Relaxed surfaces of SiLi3Fe4Ir8 (Pm-3m)

Miller indices refer to the conventional cell with roughly a = 5.9 Å. A slab's termination, or an adsorbate's site, needn't be the most stable one. Unless it was free, the lattice is the bulk crystal's, which may come from another functional.

A (110) slab (12 Fe, 24 Ir, 9 Li and 3 Si atoms, net moment 49.2 μB), relaxed in r2SCAN with the first 16 atoms held:
48
Lattice="5.8881 0 0 0 8.327 0 0 0 24.7421" pbc="T T F"
Li 0 0 11.324
Fe 2.944 0 11.324
Ir 1.463 2.095 11.324
Ir 4.426 2.095 11.324
Si 0 4.164 11.324
Fe 2.944 4.164 11.324
Ir 1.463 6.232 11.324
Ir 4.426 6.232 11.324
Ir 1.463 0 13.419
Ir 4.426 0 13.419
Fe 0 2.082 13.405
Li 2.944 2.082 13.405
Ir 1.463 4.164 13.392
Ir 4.426 4.164 13.392
Fe 0 6.245 13.405
Li 2.944 6.245 13.405
Li 0 4.164 6.614
Fe 2.944 0 7.145
Fe 2.944 4.164 7.149
Si 0 0 7.186
Ir 1.463 2.025 7.234
Ir 4.425 2.025 7.234
Ir 1.463 6.302 7.234
Ir 4.425 6.302 7.234
Fe 0 2.077 9.242
Ir 1.454 4.164 9.212
Ir 4.435 4.164 9.212
Fe 0 6.25 9.242
Ir 1.479 0 9.265
Ir 4.409 0 9.265
Li 2.944 2.092 9.254
Li 2.944 6.235 9.254
Si 0 0 15.403
Fe 2.944 4.164 15.393
Fe 2.944 0 15.506
Ir 1.471 2.074 15.522
Ir 4.417 2.074 15.522
Li 0 4.164 15.483
Ir 1.471 6.253 15.522
Ir 4.417 6.253 15.522
Ir 1.343 0 17.411
Ir 4.545 0 17.411
Ir 1.619 4.164 17.452
Ir 4.269 4.164 17.452
Fe 0 2.224 17.605
Fe 0 6.103 17.605
Li 2.944 1.942 18.251
Li 2.944 6.385 18.251

A (100) slab (8 Fe, 16 Ir, 6 Li and 2 Si atoms, net moment 33.7 μB), relaxed in r2SCAN with the first 16 atoms held:
32
Lattice="5.8881 0 0 0 5.8881 0 0 0 24.6148" pbc="T T F"
Ir 1.463 1.463 10.085
Ir 4.426 1.463 10.085
Ir 1.463 4.426 10.085
Ir 4.426 4.426 10.085
Fe 0 0 11.567
Li 2.944 0 11.567
Li 0 2.944 11.567
Fe 2.944 2.944 11.567
Ir 1.463 1.463 13.048
Ir 4.426 1.463 13.048
Ir 1.463 4.426 13.048
Ir 4.426 4.426 13.048
Si 0 0 14.511
Fe 2.944 0 14.511
Fe 0 2.944 14.511
Li 2.944 2.944 14.511
Ir 1.483 1.483 7.274
Ir 4.405 1.483 7.274
Ir 1.483 4.405 7.274
Ir 4.405 4.405 7.274
Si 0 0 8.495
Fe 2.944 0 8.616
Fe 0 2.944 8.616
Li 2.944 2.944 8.664
Ir 1.455 1.455 16.024
Ir 4.433 1.455 16.024
Ir 1.455 4.433 16.024
Ir 4.433 4.433 16.024
Fe 2.944 2.944 17.325
Fe 0 0 17.42
Li 2.944 0 17.684
Li 0 2.944 17.684

A (111) slab (12 Fe, 24 Ir, 9 Li and 3 Si atoms, net moment 48.6 μB), relaxed in r2SCAN with the first 16 atoms held:
48
Lattice="8.327 0 0 4.1635 7.2114 0 0 0 23.6741" pbc="T T F"
Ir 0 0 10.581
Ir 4.164 0.015 10.56
Ir 2.095 3.598 10.56
Ir 6.232 3.598 10.56
Fe 2.082 1.202 11.415
Fe 6.245 1.202 11.415
Fe 4.164 4.808 11.415
Fe 8.327 4.808 11.415
Ir 4.164 2.404 12.248
Ir 8.327 2.388 12.27
Ir 6.232 6.017 12.27
Ir 10.422 6.017 12.27
Si 0 0 13.115
Li 4.164 0 13.115
Li 2.082 3.606 13.115
Li 6.245 3.606 13.115
Ir 8.327 2.361 7.295
Ir 6.208 6.031 7.295
Ir 10.446 6.031 7.295
Ir 4.164 2.404 7.464
Fe 6.295 3.634 8.002
Fe 10.359 3.634 8.002
Fe 8.327 7.154 8.002
Fe 0 0 8.055
Ir 2.082 1.202 8.85
Ir 6.245 1.202 8.85
Ir 4.164 4.807 8.85
Ir 8.327 4.808 8.855
Li 8.327 2.402 9.737
Li 6.244 6.01 9.737
Li 10.41 6.01 9.737
Si 4.164 2.404 9.792
Ir 8.327 4.808 13.841
Ir 2.109 1.218 14.028
Ir 6.218 1.218 14.028
Ir 4.164 4.776 14.028
Fe 4.164 2.404 14.926
Fe 8.327 2.414 14.907
Fe 6.254 6.005 14.907
Fe 10.4 6.005 14.907
Ir 0 0 15.413
Ir 6.313 3.645 15.537
Ir 10.342 3.645 15.537
Ir 8.327 7.134 15.537
Si 8.327 4.808 16.258
Li 2.068 1.194 16.763
Li 6.26 1.194 16.763
Li 4.164 4.824 16.763

A (210) slab (16 Fe, 32 Ir, 12 Li and 4 Si atoms, net moment 67.9 μB), relaxed in r2SCAN with the first 20 atoms held:
64
Lattice="5.8881 0 0 0 13.1662 0 0 0 24.853" pbc="T T F"
Fe 0 3.95 11.11
Li 2.944 3.95 11.11
Si 0 10.533 11.11
Fe 2.944 10.533 11.11
Ir 1.463 5.921 11.781
Ir 4.426 5.921 11.781
Ir 1.463 12.495 11.764
Ir 4.426 12.495 11.764
Li 0 1.317 12.426
Fe 2.944 1.317 12.426
Fe 0 7.9 12.426
Li 2.944 7.9 12.426
Ir 1.463 3.304 13.089
Ir 4.426 3.304 13.089
Ir 1.463 9.879 13.072
Ir 4.426 9.879 13.072
Si 0 5.266 13.743
Fe 2.944 5.266 13.743
Fe 0 11.85 13.743
Li 2.944 11.85 13.743
Li 0 11.818 6.933
Fe 2.944 12.065 7.32
Ir 1.422 0.75 7.926
Ir 4.466 0.75 7.926
Ir 1.419 7.071 8.025
Ir 4.47 7.071 8.025
Li 2.944 9.218 8.107
Fe 0 9.153 8.423
Si 0 2.695 8.537
Fe 2.944 2.713 8.468
Ir 1.416 4.624 9.09
Ir 4.472 4.624 9.09
Ir 1.446 11.163 9.101
Ir 4.442 11.163 9.101
Fe 0 0.004 9.814
Li 2.944 0 9.803
Fe 2.944 6.57 9.845
Li 0 6.598 9.919
Ir 1.469 8.597 10.408
Ir 4.419 8.597 10.408
Ir 1.481 2.004 10.462
Ir 4.407 2.004 10.462
Ir 1.479 0.638 14.393
Ir 4.409 0.638 14.393
Ir 1.471 7.19 14.43
Ir 4.417 7.19 14.43
Fe 0 2.64 15.026
Li 2.944 2.614 15.009
Li 0 9.22 15.049
Fe 2.944 9.3 14.98
Ir 1.469 4.58 15.68
Ir 4.42 4.58 15.68
Ir 1.446 11.273 15.843
Ir 4.442 11.273 15.843
Si 0 0.084 16.352
Fe 2.944 0.053 16.408
Fe 0 6.544 16.433
Ir 1.461 1.987 16.888
Ir 4.427 1.987 16.888
Ir 1.652 8.42 16.872
Ir 4.236 8.42 16.872
Li 2.944 6.035 17.42
Fe 0 10.105 17.519
Li 2.944 10.602 17.943

A (221) slab (24 Fe, 48 Ir, 18 Li and 6 Si atoms, net moment 100.5 μB), relaxed in r2SCAN with the first 36 atoms held:
96
Lattice="8.327 0 0 4.1635 12.4906 0 0 0 26.1088" pbc="T T F"
Ir 4.164 2.095 11.085
Ir 8.327 2.086 11.111
Ir 6.232 8.336 11.098
Ir 10.422 8.336 11.098
Fe 2.082 3.47 11.586
Fe 6.245 3.47 11.586
Si 4.164 9.715 11.586
Li 8.327 9.715 11.586
Ir 8.327 4.844 12.086
Ir 4.164 4.853 12.06
Ir 6.232 11.094 12.073
Ir 10.422 11.094 12.073
Fe 0 0 12.567
Fe 4.164 0 12.567
Li 2.082 6.245 12.567
Li 6.245 6.245 12.567
Ir 4.164 7.646 13.048
Ir 2.068 1.397 13.061
Ir 6.259 1.397 13.061
Ir 8.327 7.638 13.073
Li 4.164 2.776 13.548
Si 8.327 2.776 13.548
Fe 6.245 9.021 13.548
Fe 10.409 9.021 13.548
Ir 2.068 4.155 14.036
Ir 6.259 4.155 14.036
Ir 4.164 10.404 14.023
Ir 8.327 10.395 14.048
Fe 4.164 5.551 14.53
Fe 8.327 5.551 14.53
Li 6.245 11.797 14.53
Li 10.409 11.797 14.53
Ir 4.164 0.698 15.036
Ir 8.327 0.707 15.011
Ir 6.259 6.948 15.023
Ir 10.395 6.948 15.023
Ir 8.327 3.546 7.349
Li 4.164 10.969 7.446
Ir 4.164 3.73 7.466
Fe 2.007 5.034 7.726
Fe 6.32 5.034 7.726
Li 6.231 8.058 7.665
Li 10.423 8.058 7.665
Si 8.327 11.115 7.934
Ir 4.164 6.368 8.307
Ir 8.327 6.419 8.325
Ir 6.336 12.488 8.283
Ir 10.318 12.488 8.283
Fe 4.164 1.424 8.608
Fe 8.327 1.381 8.64
Ir 2.058 2.817 9.062
Ir 6.269 2.817 9.062
Ir 8.327 8.96 9.067
Ir 4.164 8.897 9.181
Fe 6.246 10.337 9.516
Fe 10.408 10.337 9.516
Si 4.164 4.183 9.724
Li 8.327 4.209 9.67
Ir 2.094 5.586 10.138
Ir 6.233 5.586 10.138
Ir 4.164 11.735 10.052
Ir 8.327 11.795 10.213
Li 2.067 0.711 10.617
Li 6.26 0.711 10.617
Fe 4.164 6.938 10.677
Fe 8.327 6.962 10.685
Si 8.327 8.33 15.433
Fe 2.088 2.064 15.48
Fe 6.239 2.064 15.48
Li 4.164 8.306 15.467
Ir 4.164 3.454 15.943
Ir 8.327 3.41 15.98
Ir 6.234 9.747 16.058
Ir 10.42 9.747 16.058
Li 2.075 4.819 16.432
Li 6.252 4.819 16.432
Fe 8.327 11.136 16.615
Fe 4.164 11.159 16.556
Ir 2.12 0.06 16.955
Ir 6.207 0.06 16.955
Ir 4.164 6.184 17.01
Ir 8.327 6.165 17.028
Si 4.164 1.364 17.455
Fe 6.209 7.566 17.492
Fe 10.445 7.566 17.492
Ir 8.327 8.862 17.693
Ir 4.164 8.946 17.777
Ir 2.13 2.723 17.858
Ir 6.197 2.723 17.858
Li 8.327 1.136 18.095
Fe 8.327 4.028 18.406
Fe 4.164 4.077 18.383
Li 6.269 10.466 18.689
Li 10.385 10.466 18.689
Ir 2.073 5.406 18.77
Ir 6.254 5.406 18.77

A (100) slab (16 Fe, 32 Ir, 12 Li and 4 Si atoms, net moment 67 μB), relaxed in r2SCAN:
64
Lattice="5.8881 0 0 0 11.7762 0 0 0 26.0962" pbc="T T F"
Li 2.944 0.055 6.949
Li 0 8.823 6.946
Fe 0 0.146 7.304
Fe 2.944 8.742 7.426
Ir 1.389 7.224 8.646
Ir 4.499 7.224 8.646
Ir 1.45 10.356 8.59
Ir 4.438 10.356 8.59
Ir 1.509 1.568 8.686
Ir 4.379 1.568 8.686
Ir 1.47 4.384 8.791
Ir 4.418 4.384 8.791
Fe 0 8.814 10.04
Fe 2.944 0.03 10.074
Si 0 0.09 10.088
Si 0 5.792 10.129
Fe 2.944 5.871 10.117
Li 2.944 8.782 10.059
Fe 0 2.945 10.157
Li 2.944 2.974 10.215
Ir 1.452 10.324 11.522
Ir 4.436 10.324 11.522
Ir 1.471 1.47 11.619
Ir 4.417 1.47 11.619
Ir 1.471 4.414 11.642
Ir 4.417 4.414 11.642
Ir 1.449 7.335 11.559
Ir 4.439 7.335 11.559
Li 0 8.836 13.001
Fe 2.944 8.835 12.98
Fe 0 11.768 13.034
Li 2.944 11.769 13.034
Li 0 2.948 13.095
Fe 2.944 2.946 13.117
Fe 0 5.88 13.062
Li 2.944 5.881 13.063
Ir 1.449 1.447 14.537
Ir 4.439 1.447 14.537
Ir 1.471 7.358 14.477
Ir 4.417 7.358 14.477
Ir 1.471 10.302 14.454
Ir 4.417 10.302 14.454
Ir 1.452 4.436 14.574
Ir 4.436 4.436 14.574
Fe 0 8.834 15.939
Li 2.944 8.862 15.881
Li 2.944 2.894 16.037
Fe 2.944 5.918 16.022
Si 0 5.978 16.009
Si 0 11.68 15.967
Fe 2.944 11.759 15.98
Fe 0 2.926 16.056
Ir 1.47 10.272 17.305
Ir 4.418 10.272 17.305
Ir 1.509 7.456 17.41
Ir 4.379 7.456 17.41
Ir 1.389 1.335 17.451
Ir 4.499 1.335 17.451
Ir 1.45 4.468 17.507
Ir 4.438 4.468 17.507
Fe 2.944 2.854 18.671
Fe 0 6.034 18.792
Li 2.944 5.943 19.147
Li 0 2.935 19.15
